Relaxed surfaces of BaKNaCu4O8 (Fmm2)

Miller indices refer to the conventional cell with roughly a = 11.4 Å, b = 7.1 Å, c = 10.8 Å. A slab's termination, or an adsorbate's site, needn't be the most stable one. Unless it was free, the lattice is the bulk crystal's, which may come from another functional.

A (011) slab (4 Ba, 16 Cu, 4 K, 4 Na and 32 O atoms), relaxed in r2SCAN+U with the first 21 atoms held:
60
Lattice="6.4786 0 0 0 11.3755 0 0 0 27.6363" pbc="T T F"
K 6.312 0 11.824
O 2.292 1.604 12.309
O 2.292 9.771 12.309
O 2.32 4.084 12.352
O 2.32 7.292 12.352
Ba 4.555 5.688 12.984
Cu 1.181 2.844 13.073
Cu 1.181 8.532 13.073
O 0.02 4.053 13.779
O 0.02 7.322 13.779
Na 3.232 0 13.857
O 0.076 1.635 13.864
O 0.076 9.741 13.864
Cu 5.394 2.844 14.569
Cu 5.394 8.532 14.569
K 1.8 5.688 14.803
O 4.286 1.604 15.331
O 4.258 4.084 15.288
O 4.258 7.292 15.288
O 4.286 9.771 15.331
Ba 0.043 0 15.963
O 2.881 1.922 8.229
O 2.881 9.454 8.229
Na 5.406 0 8.342
K 4.87 5.688 8.703
Cu 1.509 2.781 8.778
Cu 1.509 8.595 8.778
O 0.284 1.57 9.357
O 0.349 4.053 9.366
O 0.349 7.323 9.366
O 0.284 9.805 9.357
Ba 2.568 0 9.993
Cu 5.672 2.84 10.109
Cu 5.672 8.535 10.109
O 4.549 1.617 10.846
O 4.546 4.068 10.826
O 4.546 7.307 10.826
O 4.549 9.759 10.846
Na 1.3 5.688 10.873
Cu 3.414 2.845 11.576
Cu 3.414 8.531 11.576
Cu 3.171 2.844 16.077
Cu 3.171 8.531 16.077
O 2.008 1.641 16.792
Na 5.179 5.688 16.765
O 2.008 9.735 16.792
O 2.093 4.081 16.855
O 2.093 7.294 16.855
Cu 0.877 2.894 17.479
Cu 0.877 8.482 17.479
K 3.653 0 18.094
O 6.024 1.777 18.054
O 6.024 9.598 18.054
O 6.316 4.198 18.198
O 6.316 7.178 18.198
Cu 5.014 3.1 18.784
Cu 5.014 8.275 18.784
Ba 2.044 5.688 19.058
O 3.684 3.774 19.598
O 3.684 7.602 19.598

A (012) slab (5 Ba, 20 Cu, 5 K, 5 Na and 40 O atoms), relaxed in r2SCAN+U with the first 25 atoms held:
75
Lattice="10.6085 0 0 4.5096 9.6023 0 0 0 26.575" pbc="T T F"
Ba 8.734 5.547 12.063
O 4.026 0.657 12.179
O 9.068 0.958 12.227
O 7.84 3.043 12.166
O 2.306 3.365 12.179
O 11.551 5.436 12.21
O 6.087 5.803 12.166
O 4.722 7.801 12.227
O 9.831 8.144 12.21
K 5.259 3.34 12.539
Cu 5.36 0.035 13.269
Na 1.983 1.259 13.326
Cu 9.146 2.44 13.278
Cu 2.311 4.837 13.269
Cu 6.096 7.241 13.278
Ba 13.891 8.823 14.218
O 9.183 3.932 14.334
O 12.997 6.319 14.321
O 7.463 6.641 14.334
O 11.245 9.078 14.321
O 5.37 1.474 14.382
O 10.478 1.818 14.365
O 3.617 4.234 14.382
O 6.1 8.712 14.365
K 10.416 6.616 14.694
K 10.406 5.843 7.855
O 4.863 0.834 8.043
O 8.809 3.741 8.091
O 2.41 4.333 8.197
Cu 8.869 8.853 8.746
Na 6.743 4.088 8.937
Cu 6.331 0.605 9.048
Cu 9.982 3.136 9.169
Cu 3.152 5.526 9.158
Ba 3.375 2.336 9.67
O 8.92 7.4 9.862
O 7.364 9.373 9.853
O 7.747 0.084 10.047
O 4.685 4.943 9.961
O 6.377 2.182 10.069
O 10.205 4.62 10.138
O 3.36 7.033 10.112
O 11.333 2.404 10.161
K 4.476 9.464 10.151
Cu 7.752 1.559 11.114
Cu 4.714 6.376 11.122
Na 11.846 7.616 11.099
Cu 8.56 8.767 11.088
Cu 11.519 3.93 11.173
Cu 6.778 0.943 15.38
Na 7.207 4.584 15.37
Cu 3.748 5.742 15.372
Cu 7.438 8.074 15.444
Cu 10.457 3.306 15.451
O 6.801 2.514 16.287
O 5.119 5.086 16.366
O 3.875 7.261 16.425
O 8.165 0.396 16.502
O 10.206 4.736 16.546
O 7.5 9.582 16.465
Ba 4.077 2.595 16.608
O 11.886 2.886 16.556
O 8.709 7.398 16.599
K 0.5 0.425 16.973
Cu 11.737 4.471 17.443
Cu 8.932 9.016 17.401
Cu 7.991 1.933 17.515
Cu 5.193 6.522 17.484
Na 12.561 7.898 17.455
O 4.972 0.783 18.223
O 2.445 4.955 18.624
Ba 8.68 5.576 18.612
O 11.998 5.888 18.55
O 8.258 3.146 18.677
O 6.361 6.412 18.719
